Relaxed point defects in Mg2HgTe3 (Cc)

Each is one defect in a periodic cell, named by the atoms that it adds and removes. Nearby atoms may have rearranged, and its site needn't be the most stable one. Unless it was free, the lattice is the bulk crystal's, which may come from another functional.

One interstitial Zn atom (Hg16Mg32Te48Zn, charge +2), relaxed in r2SCAN+rVV10:
97
Lattice="15.8335 0 0.0065 -2.6644 13.7086 7.4754 -2.6644 -13.7086 7.4754" pbc="T T T"
Te 6.758 -1.152 0.984
Te 14.601 -1.137 0.97
Te 2.628 1.059 0.978
Te 10.554 1.227 0.959
Zn 1.266 -1.109 1.946
Hg 6.635 -5.747 3.746
Hg 14.498 -5.73 3.737
Mg 14.466 3.43 3.729
Mg 6.623 3.472 3.737
Mg 10.528 5.72 3.742
Mg 2.675 -3.489 3.813
Mg 10.564 -3.415 3.778
Mg 6.565 -1.172 3.76
Mg 14.432 -1.136 3.798
Hg 10.536 1.149 3.818
Mg 2.62 5.772 3.765
Hg 2.755 1.348 3.966
Te 13.152 -8.036 4.642
Te 1.316 -1.139 4.614
Te 13.158 5.69 4.643
Te 5.237 -8.037 4.65
Te 1.329 -5.726 4.706
Te 9.28 -5.688 4.719
Te 5.278 -3.42 4.708
Te 13.169 -3.403 4.707
Te 9.194 -1.177 4.656
Te 5.41 1.161 4.733
Te 13.214 1.16 4.718
Te 9.212 3.484 4.712
Te 1.233 3.553 4.713
Te 5.246 5.696 4.652
Te 1.331 8.033 4.739
Te 9.264 7.999 4.697
Hg 1.592 12.622 7.256
Hg 8.734 12.565 7.278
Mg 13.15 -12.498 7.436
Mg 13.153 10.221 7.434
Mg 5.271 -12.527 7.482
Mg 1.301 -10.261 7.499
Mg 9.254 -10.253 7.462
Hg -2.644 -7.973 7.452
Hg 5.284 -8.017 7.474
Mg 1.307 -5.769 7.476
Mg 9.175 -5.725 7.493
Mg 5.28 -3.465 7.478
Mg 13.15 -3.415 7.479
Hg 9.221 -1.164 7.485
Mg 13.114 1.135 7.49
Mg 5.251 1.182 7.511
Mg 9.222 3.449 7.49
Mg 1.33 3.487 7.494
Hg -2.654 5.681 7.454
Hg 5.28 5.726 7.479
Mg 1.271 7.967 7.503
Mg 9.215 7.962 7.459
Mg 5.287 10.237 7.458
Hg 1.286 -1.151 7.946
Te 3.896 -10.328 8.44
Te 11.843 -10.293 8.436
Te 7.937 -8.015 8.448
Te 3.923 -5.7 8.384
Te 11.823 -5.676 8.366
Te -0.066 -3.531 8.43
Te 7.875 -3.468 8.442
Te 4.024 -1.147 8.415
Te 11.886 -1.148 8.448
Te -0.067 1.232 8.363
Te 7.89 1.177 8.363
Te 3.921 3.41 8.444
Te 11.827 3.386 8.441
Te 7.933 5.716 8.45
Te 3.891 8.036 8.39
Te 11.832 7.999 8.387
Te 0.006 -8.015 8.465
Te -0.007 5.722 8.47
Te 7.885 10.196 8.464
Te -0.043 10.386 8.452
Hg -3.978 -5.725 11.172
Hg 3.941 -5.7 11.209
Mg -0.003 -3.455 11.219
Mg 7.912 -3.469 11.213
Mg 3.953 -1.143 11.201
Mg 11.781 -1.134 11.215
Hg 0.043 1.212 11.205
Hg 7.924 1.258 11.178
Mg -3.977 3.437 11.203
Mg 3.93 3.43 11.222
Mg 7.855 5.742 11.219
Mg -0.065 5.699 11.251
Te -1.366 -1.148 11.982
Te 6.611 -1.143 12.045
Te 2.602 -3.369 12.163
Te 10.513 -3.404 12.156
Te 2.68 1.132 12.18
Te 10.573 1.168 12.162
Te -1.387 3.446 12.207
Te 6.531 3.501 12.172

One interstitial Zn atom (Hg16Mg32Te48Zn), relaxed in r2SCAN+rVV10:
97
Lattice="15.8335 0 0.0065 -2.6644 13.7086 7.4754 -2.6644 -13.7086 7.4754" pbc="T T T"
Te 2.694 1.157 0.916
Te 10.565 1.219 0.901
Te 14.458 -1.152 1.03
Te 6.897 -1.155 1.057
Hg -1.289 -5.674 3.675
Hg 6.631 -5.702 3.708
Mg 2.66 -3.417 3.739
Mg 10.581 -3.43 3.749
Hg 10.592 1.169 3.727
Mg -1.291 3.385 3.713
Mg 6.615 3.426 3.735
Mg 2.609 5.729 3.739
Mg 10.529 5.72 3.747
Mg 6.617 -1.139 3.833
Mg 14.459 -1.139 3.79
Hg 2.664 1.168 3.76
Te 5.245 -8.009 4.622
Te 13.182 -7.99 4.602
Te 1.29 -1.164 4.619
Te 13.174 5.626 4.615
Te 5.249 5.678 4.621
Te 1.361 -5.681 4.701
Te 9.278 -5.697 4.705
Te 5.266 -3.39 4.691
Te 13.176 -3.401 4.728
Te 9.262 -1.163 4.666
Te 5.333 1.153 4.709
Te 13.237 1.156 4.744
Te 1.303 3.477 4.701
Te 9.214 3.471 4.699
Te 1.335 8.003 4.688
Te 9.264 7.999 4.704
Mg 13.174 -12.676 7.425
Hg -2.618 -8.044 7.42
Hg 5.322 -7.996 7.45
Hg 1.333 -1.162 7.447
Hg -2.62 5.726 7.436
Hg 5.319 5.697 7.448
Mg -2.622 10.393 7.408
Mg 5.281 -12.505 7.477
Mg 1.329 -10.264 7.466
Mg 9.302 -10.263 7.485
Mg 1.283 -5.712 7.481
Mg 9.198 -5.707 7.485
Mg -2.633 -3.425 7.499
Mg 5.274 -3.417 7.469
Hg 9.309 -1.154 7.501
Mg 5.233 1.137 7.484
Mg 13.152 1.138 7.521
Mg 1.329 3.44 7.482
Mg 9.242 3.425 7.478
Mg 1.29 7.975 7.465
Mg 9.256 7.979 7.483
Mg 5.329 10.219 7.455
Hg 9.161 12.561 7.469
Hg 1.658 12.571 7.572
Te 11.853 -5.713 8.32
Te 7.879 1.161 8.335
Te 11.903 8.077 8.336
Te 11.913 -10.373 8.416
Te 3.929 -10.295 8.43
Te 0.034 -8.003 8.435
Te 7.973 -8.006 8.445
Te 3.932 -5.684 8.355
Te -0.023 -3.462 8.449
Te 7.88 -3.452 8.415
Te 3.985 -1.15 8.445
Te -0.023 1.171 8.352
Te 3.938 3.396 8.435
Te 11.854 3.414 8.417
Te 0.032 5.706 8.447
Te 7.971 5.705 8.442
Te 3.927 8.008 8.353
Te 7.909 10.203 8.446
Te 0.037 10.261 8.431
Te 11.943 -1.156 8.522
Hg 11.849 -5.792 11.13
Hg 3.947 -5.715 11.183
Mg -0.018 -3.434 11.229
Mg 7.866 -3.44 11.191
Mg 3.921 -1.14 11.226
Hg 0.028 1.189 11.171
Hg 7.84 1.202 11.154
Mg 3.935 3.444 11.214
Mg -3.977 3.462 11.18
Mg -0.065 5.732 11.226
Mg 7.87 5.727 11.219
Mg 11.771 -1.146 11.322
Te 10.474 -3.501 12.094
Te 6.555 -1.158 12.109
Te -1.32 -1.141 12.146
Te 10.505 1.231 12.104
Te 2.597 -3.394 12.163
Te 2.674 1.157 12.181
Te -1.373 3.47 12.163
Te 6.53 3.501 12.183
Zn -3.738 -1.13 14.089

One interstitial Zn atom (Hg16Mg32Te48Zn, charge +1, atomic moments summing to 0.5 μB), relaxed in r2SCAN+rVV10:
97
Lattice="15.8335 0 0.0065 -2.6644 13.7086 7.4754 -2.6644 -13.7086 7.4754" pbc="T T T"
Te 14.576 -1.144 0.947
Te 2.663 1.125 0.939
Te 10.566 1.213 0.918
Te 6.754 -1.154 0.989
Zn 1.355 -1.119 1.878
Hg -1.307 -5.716 3.727
Hg 6.636 -5.728 3.734
Hg 10.566 1.159 3.75
Mg -1.322 3.421 3.728
Mg 6.649 3.457 3.739
Mg 2.649 5.748 3.745
Mg 10.553 5.73 3.748
Mg 2.686 -3.488 3.792
Mg 10.576 -3.432 3.757
Mg 6.6 -1.157 3.767
Mg 14.469 -1.142 3.772
Hg 2.75 1.32 3.882
Te 5.275 -8.038 4.641
Te 13.183 -8.035 4.634
Te 1.329 -1.155 4.618
Te 9.237 -1.171 4.646
Te 5.277 5.691 4.641
Te 13.19 5.687 4.635
Te 1.356 -5.725 4.713
Te 9.293 -5.706 4.704
Te 5.289 -3.403 4.705
Te 13.185 -3.4 4.7
Te 5.408 1.163 4.728
Te 13.242 1.151 4.706
Te 1.272 3.541 4.723
Te 9.245 3.483 4.708
Te 1.367 8.021 4.69
Te 9.29 8.009 4.702
Hg 1.539 12.574 7.317
Mg 13.17 -12.513 7.442
Mg 1.331 7.944 7.45
Mg -2.649 10.228 7.436
Hg 9.079 12.553 7.413
Mg 5.279 -12.545 7.476
Mg 9.258 -10.257 7.473
Mg 1.36 -10.248 7.467
Hg -2.628 -7.99 7.451
Hg 5.307 -8 7.471
Mg 1.303 -5.748 7.488
Mg 9.211 -5.725 7.479
Mg -2.626 -3.421 7.472
Mg 5.305 -3.44 7.484
Hg 9.257 -1.159 7.479
Mg 13.162 1.139 7.482
Mg 5.275 1.158 7.508
Mg 9.254 3.437 7.484
Mg 1.338 3.467 7.504
Hg -2.629 5.688 7.453
Hg 5.308 5.707 7.472
Mg 9.221 7.972 7.472
Mg 5.311 10.254 7.463
Hg 1.342 -1.137 7.605
Te 3.943 -10.317 8.437
Te 11.858 -10.305 8.439
Te 0.031 -8.026 8.448
Te 7.963 -8.002 8.45
Te 3.938 -5.687 8.37
Te 11.852 -5.676 8.36
Te -0.018 -3.493 8.419
Te 7.91 -3.473 8.436
Te 4.047 -1.148 8.429
Te 11.925 -1.15 8.437
Te -0.031 1.211 8.357
Te 7.913 1.172 8.368
Te 3.943 3.397 8.439
Te 11.86 3.388 8.438
Te 7.964 5.702 8.447
Te 3.935 8.024 8.375
Te 11.85 8.007 8.379
Te -0.005 10.284 8.435
Te 0.028 5.726 8.457
Te 7.9 10.202 8.456
Hg -3.962 -5.713 11.174
Hg 3.965 -5.697 11.198
Mg 0.019 -3.44 11.196
Mg 7.924 -3.445 11.209
Mg 3.947 -1.137 11.206
Mg 11.817 -1.131 11.207
Hg 0.034 1.198 11.186
Hg 7.907 1.181 11.192
Mg -3.957 3.426 11.205
Mg 3.962 3.421 11.217
Mg -0.026 5.715 11.235
Mg 7.881 5.721 11.219
Te -1.347 -1.156 12.016
Te 6.593 -1.169 12.074
Te 2.616 -3.376 12.166
Te 10.533 -3.394 12.158
Te 2.681 1.142 12.176
Te 10.583 1.158 12.162
Te -1.358 3.47 12.181
Te 6.564 3.475 12.176
